Relaxed point defects in Pt2Al3 (P-3m1)

Each is one defect in a periodic cell, named by the atoms that it adds and removes. Nearby atoms may have rearranged, and its site needn't be the most stable one. Unless it was free, the lattice is the bulk crystal's, which may come from another functional.

One interstitial H atom (Al9HPt6), relaxed in r2SCAN with the lattice free:
16
Lattice="0 0.0423 5.1945 6.3689 3.6537 0.0296 0 7.3074 0.0591" pbc="T T T"
Pt 0 2.418 0.919
Pt 2.107 6.097 0.916
Pt 4.262 9.75 0.946
H 0 1.086 1.823
Al 0 4.907 1.894
Al 4.128 4.854 1.878
Al 2.242 8.508 1.907
Al 0 2.509 3.438
Al 2.121 6.113 3.426
Al 4.248 9.766 3.456
Pt 2.112 1.258 4.342
Pt 0 4.865 4.413
Pt 4.257 4.911 4.371
Al 0 7.317 5.112
Al 2.139 3.688 5.216
Al 4.23 7.342 5.245
